Relaxed structures from a DFT study of the intrinsic stacking fault on (111) in a random fcc Ir0.75Rh0.25 alloy

They can include metastable forms and reference structures, such as a clean host or a free molecule. Learned potentials proposed many of the starting structures, and made any amorphous part.

The alloy (54 Ir and 18 Rh atoms), relaxed in r2SCAN:
72
Lattice="8.1331 -4.6956 0 0 9.3912 0 1.3555 0.7826 13.2779" pbc="T T T"
Ir 5.418 -1.56 1.113
Ir 8.143 -1.562 1.126
Ir 1.351 0.786 1.107
Ir 4.067 0.784 1.114
Ir 6.778 0.774 1.112
Ir 2.707 3.124 1.111
Rh 5.417 3.127 1.129
Ir 8.14 3.138 1.121
Ir 1.35 5.486 1.113
Rh 4.068 5.481 1.121
Rh 6.78 5.471 1.12
Ir 2.71 7.829 1.123
Rh 8.132 -3.131 3.322
Ir 4.068 -0.784 3.321
Ir 6.776 -0.788 3.316
Rh 2.717 1.572 3.325
Ir 5.424 1.563 3.317
Ir 8.124 1.556 3.325
Ir 1.362 3.913 3.319
Ir 4.07 3.916 3.319
Ir 6.765 3.909 3.325
Ir 2.711 6.264 3.322
Ir 5.414 6.259 3.332
Rh 1.353 8.609 3.32
Ir 6.78 -2.351 5.529
Ir 2.709 -0.005 5.539
Rh 5.426 0.001 5.533
Ir 8.127 -0.006 5.541
Ir 1.357 2.342 5.543
Rh 4.069 2.352 5.542
Ir 6.78 2.353 5.535
Rh 2.709 4.69 5.535
Ir 5.43 4.704 5.548
Ir 8.136 4.7 5.548
Ir 1.355 7.042 5.54
Ir 4.063 7.047 5.541
Rh 5.421 -1.561 7.74
Rh 8.137 -1.558 7.74
Ir 1.362 0.785 7.741
Ir 6.778 0.791 7.729
Ir 5.427 3.13 7.741
Ir 1.353 5.475 7.744
Ir 6.78 5.482 7.749
Ir 2.709 7.821 7.74
Rh 4.068 0.781 7.75
Ir 2.713 3.127 7.751
Ir 8.131 3.129 7.754
Ir 4.068 5.477 7.753
Ir 2.705 1.565 9.946
Rh 5.42 1.561 9.949
Rh 8.131 1.555 9.946
Ir 8.131 -3.129 9.954
Ir 4.064 -0.781 9.953
Rh 6.769 -0.78 9.953
Ir 1.353 3.906 9.95
Ir 4.067 3.904 9.956
Ir 6.774 3.912 9.954
Ir 2.711 6.265 9.956
Ir 5.425 6.268 9.96
Ir 1.362 8.613 9.953
Ir 5.424 -1.563 12.188
Rh 8.131 -1.564 12.186
Ir 1.351 0.784 12.188
Rh 4.07 0.781 12.184
Ir 6.777 0.787 12.201
Ir 2.713 3.125 12.187
Ir 5.431 3.134 12.19
Rh 8.13 3.135 12.192
Ir 1.349 5.473 12.186
Ir 4.075 5.475 12.192
Ir 6.78 5.485 12.173
Ir 2.711 7.823 12.186

The alloy (54 Ir and 18 Rh atoms), relaxed in r2SCAN:
72
Lattice="8.1332 -4.6957 0 0 9.3914 0 -1.3555 0.7826 13.2782" pbc="T T T"
Rh 1.36 -0.786 1.137
Ir 4.062 -0.787 1.148
Ir 6.774 -0.787 1.144
Ir -0.008 1.565 1.122
Ir 2.705 1.567 1.137
Rh 5.425 1.569 1.13
Ir 1.354 3.917 1.149
Ir 4.063 3.918 1.149
Ir 6.78 3.912 1.146
Rh 0.006 6.265 1.139
Ir 2.711 6.257 1.127
Ir 5.416 6.258 1.137
Ir 2.721 0.006 3.35
Ir 5.426 0.001 3.341
Ir 1.357 2.345 3.343
Ir -0.003 4.692 3.338
Ir 2.706 4.69 3.333
Ir 5.426 4.686 3.333
Rh 4.055 7.047 3.347
Ir 6.77 -2.344 3.352
Ir 4.073 2.348 3.359
Ir 6.789 2.349 3.354
Rh 1.36 7.037 3.362
Rh -0.002 9.387 3.351
Ir 2.708 -1.556 5.546
Ir 4.061 0.775 5.55
Ir 0.003 3.122 5.548
Ir 5.422 -1.565 5.552
Ir 1.36 0.776 5.554
Rh 6.778 0.78 5.554
Ir 2.711 3.133 5.553
Ir 5.429 3.135 5.551
Rh 1.358 5.484 5.552
Rh 4.07 5.484 5.551
Ir 6.777 5.477 5.552
Ir 0.003 7.824 5.559
Ir 5.431 -3.134 7.764
Rh 4.074 -0.784 7.765
Ir 6.776 -0.783 7.771
Ir -0.001 1.57 7.765
Ir 2.705 1.565 7.773
Ir 5.419 1.57 7.771
Ir 1.349 3.916 7.767
Ir 4.061 3.92 7.771
Ir 6.768 3.915 7.767
Ir -0.004 6.27 7.777
Rh 2.709 6.26 7.775
Rh 1.358 8.601 7.77
Rh 6.766 -2.341 9.972
Rh 0 0.001 9.98
Ir 2.714 -0.002 9.983
Ir 5.42 0.002 9.975
Ir 4.072 2.349 9.98
Ir 6.789 2.349 9.979
Ir 1.359 2.355 9.973
Ir 0.002 4.695 9.965
Ir 2.707 4.693 9.971
Ir 5.418 4.694 9.968
Ir 1.358 7.037 9.978
Rh 4.059 7.044 9.974
Ir 2.707 -1.56 12.194
Ir 5.421 -1.57 12.184
Ir 1.356 0.785 12.185
Ir 4.067 0.783 12.181
Rh 6.772 0.78 12.176
Ir -0.004 3.119 12.184
Ir 2.713 3.132 12.178
Ir 5.432 3.136 12.177
Rh 1.355 5.483 12.18
Rh 4.075 5.477 12.183
Ir 6.78 5.475 12.189
Ir 0.005 7.83 12.177

The alloy (54 Ir and 18 Rh atoms), relaxed in r2SCAN:
72
Lattice="8.1332 -4.6957 0 0 9.3914 0 0 -1.5652 13.2778" pbc="T T T"
Ir 6.774 -3.915 1.113
Rh 2.713 -1.573 1.109
Ir 5.426 -1.57 1.113
Ir 1.355 0.78 1.126
Ir 4.066 0.783 1.112
Rh 6.781 0.786 1.121
Ir 0.007 3.136 1.121
Ir 2.715 3.143 1.11
Ir 5.415 3.144 1.113
Ir 8.123 3.135 1.107
Rh 1.356 5.48 1.106
Ir 4.064 5.479 1.116
Ir 4.063 -2.354 3.346
Ir 6.782 -2.344 3.341
Ir 4.071 2.342 3.334
Ir 6.779 2.346 3.342
Ir 1.36 2.355 3.341
Rh 2.714 4.692 3.348
Ir 8.132 -4.696 3.356
Ir 2.712 -0.002 3.357
Ir 5.423 -0.006 3.357
Ir 0.004 4.689 3.358
Rh 5.417 4.691 3.354
Rh 1.348 7.042 3.352
Ir 6.781 0.788 5.546
Ir 6.778 -3.914 5.559
Ir 2.715 -1.574 5.555
Ir 5.414 -1.574 5.553
Rh 8.132 -1.565 5.561
Ir 1.359 0.776 5.553
Ir 4.064 0.786 5.558
Rh 2.714 3.137 5.557
Rh 5.425 3.137 5.563
Ir 8.132 3.133 5.559
Ir 1.357 5.477 5.561
Ir 4.063 5.488 5.556
Rh 5.435 -3.13 7.758
Ir 1.355 -0.781 7.757
Ir 4.063 -0.784 7.76
Ir 6.778 -0.776 7.763
Ir 0.003 1.567 7.757
Ir 2.705 1.568 7.766
Ir 5.416 1.572 7.764
Ir 8.123 1.568 7.757
Ir 1.355 3.921 7.766
Rh 4.066 3.914 7.76
Ir 6.786 3.909 7.762
Rh 2.715 6.254 7.764
Rh 8.125 -4.69 9.98
Ir 4.069 -2.354 9.986
Ir 6.777 -2.346 9.983
Ir 2.715 0.003 9.979
Ir 5.427 -0.004 9.974
Ir 1.359 2.347 9.971
Ir 4.065 2.344 9.981
Ir 6.774 2.343 9.978
Ir 0.011 4.695 9.979
Ir 2.713 4.686 9.982
Rh 5.415 4.693 9.982
Rh 1.354 7.04 9.981
Ir 6.777 -3.904 12.193
Ir 2.707 -1.562 12.178
Ir 5.409 -1.575 12.182
Rh 8.131 -1.572 12.168
Ir 1.355 0.782 12.191
Ir 4.073 0.776 12.186
Ir 6.786 0.782 12.182
Rh 2.717 3.135 12.182
Rh 5.427 3.133 12.186
Ir 1.348 5.482 12.183
Ir 4.056 5.482 12.186
Ir 0.001 7.826 12.19

The alloy (54 Ir and 18 Rh atoms), relaxed in r2SCAN:
72
Lattice="8.1332 -4.6957 0 0 9.3914 0 1.3555 0.7826 13.2782" pbc="T T T"
Ir 5.423 -1.569 1.111
Ir 8.133 -1.576 1.119
Ir 1.357 0.783 1.112
Ir 4.061 0.78 1.118
Rh 6.773 0.781 1.117
Ir 2.712 3.138 1.117
Ir 5.418 3.138 1.119
Ir 8.129 3.125 1.108
Rh 1.353 5.484 1.12
Ir 4.073 5.477 1.117
Ir 6.789 5.474 1.122
Rh 2.718 7.822 1.105
Ir 8.13 -3.131 3.317
Ir 4.068 -0.789 3.332
Ir 6.782 -0.783 3.336
Ir 2.71 1.562 3.318
Ir 5.424 1.566 3.322
Ir 8.136 1.563 3.32
Ir 1.353 3.921 3.323
Ir 4.061 3.916 3.329
Ir 6.775 3.911 3.327
Rh 2.71 6.259 3.322
Rh 5.417 6.263 3.314
Rh 1.353 8.599 3.325
Ir 5.418 -1.563 5.55
Ir 8.125 -1.566 5.553
Ir 1.359 0.78 5.561
Ir 4.066 0.776 5.556
Ir 6.774 0.775 5.558
Ir 2.713 3.135 5.554
Ir 5.422 3.14 5.558
Ir 8.14 3.13 5.554
Rh 1.352 5.481 5.564
Rh 4.071 5.488 5.572
Rh 6.787 5.484 5.564
Ir 2.723 7.825 5.56
Ir 8.141 -3.134 7.77
Rh 4.071 -0.79 7.77
Rh 6.79 -0.784 7.765
Ir 2.71 1.569 7.759
Ir 5.418 1.566 7.764
Ir 8.131 1.57 7.771
Ir 1.357 3.914 7.765
Ir 4.058 3.914 7.771
Ir 6.77 3.916 7.769
Ir 2.71 6.265 7.772
Rh 5.423 6.259 7.767
Ir 1.344 8.609 7.752
Rh 6.766 -2.348 9.975
Rh 2.705 -0.001 9.974
Ir 5.422 -0.004 9.972
Ir 8.134 0.004 9.974
Ir 4.069 2.347 9.97
Ir 6.784 2.344 9.972
Rh 1.346 2.355 9.967
Ir 2.714 4.695 9.971
Ir 5.419 4.691 9.968
Ir 8.127 4.69 9.969
Ir 1.367 7.046 9.966
Ir 4.068 7.037 9.975
Ir 5.413 -1.561 12.191
Ir 8.131 -1.559 12.195
Ir 1.355 0.785 12.194
Ir 4.064 0.786 12.186
Ir 6.766 0.774 12.188
Ir 2.713 3.13 12.192
Ir 5.429 3.13 12.19
Ir 8.143 3.133 12.188
Rh 1.353 5.473 12.182
Rh 4.076 5.487 12.188
Rh 6.786 5.483 12.191
Ir 2.71 7.829 12.183

The alloy (54 Ir and 18 Rh atoms), relaxed in r2SCAN:
72
Lattice="8.1332 -4.6957 0 0 9.3914 0 -1.3555 0.7826 13.2777" pbc="T T T"
Ir 6.784 -3.916 1.123
Ir 5.422 -1.568 1.119
Ir 1.355 0.784 1.119
Ir 4.058 0.782 1.122
Rh 6.771 0.784 1.123
Ir -0.004 3.122 1.126
Ir 2.707 3.139 1.12
Ir 5.417 3.14 1.123
Rh 1.353 5.484 1.122
Ir 4.069 5.478 1.121
Ir -0.004 7.823 1.117
Rh 2.717 7.821 1.115
Ir 4.078 -0.778 3.335
Ir 6.78 -0.779 3.324
Ir -0.01 1.571 3.332
Ir 2.711 1.57 3.328
Ir 5.427 1.572 3.332
Ir 1.351 3.911 3.317
Ir 4.059 3.905 3.313
Ir 6.777 3.909 3.325
Ir 0.007 6.264 3.327
Rh 2.713 6.254 3.332
Rh 5.414 6.263 3.319
Rh 1.353 8.606 3.327
Ir 6.77 -2.344 5.541
Ir 0.003 -0.001 5.533
Ir 2.708 -0.011 5.533
Ir 5.419 -0.005 5.529
Ir 1.356 2.34 5.534
Ir 4.067 2.341 5.536
Ir 6.79 2.352 5.533
Rh 0.007 4.7 5.535
Rh 2.716 4.702 5.525
Rh 5.416 4.701 5.535
Ir 1.363 7.049 5.532
Ir 4.055 7.048 5.537
Rh 4.074 -0.785 7.777
Ir 6.776 -0.787 7.774
Ir -0.009 1.571 7.751
Ir 2.706 1.567 7.764
Ir 5.428 1.57 7.756
Ir 1.352 3.909 7.784
Ir 4.064 3.918 7.777
Ir 6.775 3.918 7.774
Ir 0.006 6.264 7.765
Rh 2.71 6.255 7.756
Ir 5.42 6.259 7.758
Rh 1.354 8.606 7.776
Rh 6.767 -2.342 9.978
Rh -0.002 0.001 9.982
Ir 2.714 -0.004 9.979
Ir 5.425 0.004 9.979
Ir 1.36 2.344 9.975
Ir 4.076 2.34 9.978
Ir 6.793 2.349 9.97
Ir 0.007 4.695 9.964
Ir 2.712 4.69 9.969
Ir 5.418 4.692 9.965
Ir 1.36 7.039 9.985
Rh 4.058 7.045 9.988
Ir 2.703 -1.56 12.184
Ir 5.424 -1.558 12.188
Ir 1.353 0.783 12.177
Ir 4.056 0.77 12.178
Rh 6.777 0.778 12.171
Ir 0.004 3.128 12.184
Ir 2.715 3.127 12.181
Ir 5.433 3.132 12.181
Rh 1.366 5.484 12.177
Rh 4.074 5.479 12.18
Ir 6.776 5.478 12.186
Ir -0.004 7.828 12.177

The alloy (54 Ir and 18 Rh atoms), relaxed in r2SCAN:
72
Lattice="8.1332 -4.6957 0 0 9.3914 0 0 -1.5652 13.278" pbc="T T T"
Ir 6.784 -3.913 1.115
Rh 2.717 -1.57 1.106
Ir 5.425 -1.568 1.11
Ir 1.354 0.785 1.111
Ir 4.062 0.781 1.113
Rh 6.774 0.785 1.113
Ir 0.002 3.127 1.116
Ir 2.71 3.141 1.115
Ir 5.417 3.137 1.114
Ir 8.127 3.128 1.111
Rh 1.357 5.485 1.115
Ir 4.072 5.48 1.109
Rh 5.415 -3.131 3.325
Ir 8.127 -3.129 3.335
Rh 1.356 -0.789 3.329
Ir 4.077 -0.78 3.331
Ir 6.781 -0.783 3.331
Ir 2.712 1.566 3.333
Ir 5.426 1.569 3.333
Ir 1.352 3.911 3.324
Ir 4.06 3.907 3.324
Ir 6.78 3.906 3.33
Ir 0.007 6.262 3.334
Rh 2.713 6.253 3.338
Ir 6.772 -2.35 5.536
Ir 4.06 -2.34 5.523
Ir 0.004 0 5.544
Ir 2.718 -0.005 5.534
Ir 5.414 -0.005 5.534
Rh 8.132 -0.005 5.534
Ir 1.357 2.341 5.535
Ir 4.07 2.349 5.539
Ir 6.783 2.348 5.532
Rh 2.71 4.701 5.533
Rh 5.422 4.702 5.536
Ir 1.358 7.041 5.545
Ir 6.778 -3.916 7.739
Rh 2.708 -1.568 7.739
Rh 5.424 -1.571 7.737
Ir 1.354 0.779 7.748
Ir 4.066 0.786 7.744
Ir 6.787 0.785 7.747
Ir 0.002 3.131 7.747
Ir 2.716 3.145 7.74
Ir 5.424 3.143 7.747
Ir 8.124 3.129 7.735
Ir 1.353 5.477 7.743
Rh 4.063 5.48 7.75
Ir 4.067 -2.351 9.988
Ir 6.776 -2.351 9.973
Rh 0 -0.001 9.982
Ir 2.72 0 9.984
Ir 5.422 -0.003 9.983
Ir 1.355 2.347 9.973
Ir 6.774 2.344 9.977
Ir 4.066 2.355 9.962
Ir 0.002 4.688 9.971
Ir 2.711 4.693 9.977
Rh 5.415 4.697 9.983
Rh 1.357 7.036 9.981
Ir 6.78 -3.906 12.196
Ir 2.705 -1.561 12.18
Ir 5.411 -1.576 12.176
Rh 8.128 -1.571 12.179
Ir 1.359 0.782 12.189
Ir 4.067 0.784 12.186
Ir 6.785 0.787 12.183
Rh 2.719 3.139 12.18
Rh 5.431 3.135 12.19
Ir 8.131 3.131 12.193
Ir 1.348 5.479 12.185
Ir 4.056 5.485 12.185

The alloy (54 Ir and 18 Rh atoms), relaxed in r2SCAN:
72
Lattice="8.1332 -4.6957 0 0 9.3914 0 1.3555 0.7826 13.2782" pbc="T T T"
Ir 5.424 -1.568 1.112
Ir 8.136 -1.57 1.121
Ir 1.354 0.784 1.114
Ir 4.062 0.78 1.116
Rh 6.773 0.786 1.125
Ir 2.708 3.137 1.12
Ir 5.416 3.132 1.12
Ir 8.128 3.124 1.108
Rh 1.357 5.483 1.132
Ir 4.073 5.477 1.112
Ir 6.782 5.477 1.116
Rh 2.717 7.818 1.11
Ir 8.124 -3.128 3.325
Ir 4.073 -0.78 3.323
Ir 6.779 -0.782 3.316
Ir 2.711 1.564 3.318
Ir 5.426 1.568 3.333
Ir 8.141 1.566 3.327
Ir 1.352 3.911 3.322
Ir 4.061 3.908 3.314
Ir 6.777 3.906 3.318
Rh 2.715 6.254 3.329
Rh 5.411 6.263 3.319
Rh 1.352 8.604 3.323
Ir 6.775 -2.347 5.539
Ir 2.715 -0.005 5.543
Ir 5.416 -0.005 5.54
Rh 8.134 0 5.547
Ir 1.357 2.344 5.536
Ir 4.071 2.351 5.543
Ir 6.785 2.352 5.538
Rh 2.712 4.704 5.543
Rh 5.424 4.703 5.542
Ir 8.135 4.697 5.541
Ir 1.359 7.043 5.544
Ir 4.062 7.052 5.53
Rh 5.432 -1.567 7.734
Ir 8.135 -1.566 7.746
Ir 1.356 0.786 7.737
Ir 4.061 0.781 7.749
Ir 6.775 0.784 7.749
Ir 2.705 3.13 7.745
Ir 8.122 3.133 7.74
Rh 4.065 5.478 7.746
Ir 6.79 5.474 7.742
Rh 2.715 7.818 7.738
Ir 5.417 3.136 7.751
Ir 1.353 5.487 7.76
Rh 8.126 -3.128 9.938
Ir 2.712 1.563 9.947
Ir 5.421 1.562 9.943
Ir 2.717 6.261 9.949
Rh 5.413 6.261 9.939
Ir 4.067 -0.797 9.96
Ir 6.775 -0.786 9.965
Ir 8.139 1.568 9.955
Ir 1.36 3.917 9.957
Ir 4.064 3.922 9.969
Ir 6.768 3.916 9.951
Rh 1.353 8.602 9.958
Ir 5.422 -1.564 12.185
Ir 8.133 -1.562 12.187
Ir 1.359 0.78 12.197
Ir 4.064 0.774 12.176
Ir 6.778 0.78 12.191
Ir 2.71 3.131 12.19
Ir 5.424 3.134 12.186
Ir 8.138 3.134 12.191
Rh 1.357 5.487 12.185
Rh 4.069 5.486 12.193
Rh 6.785 5.477 12.189
Ir 2.713 7.824 12.176
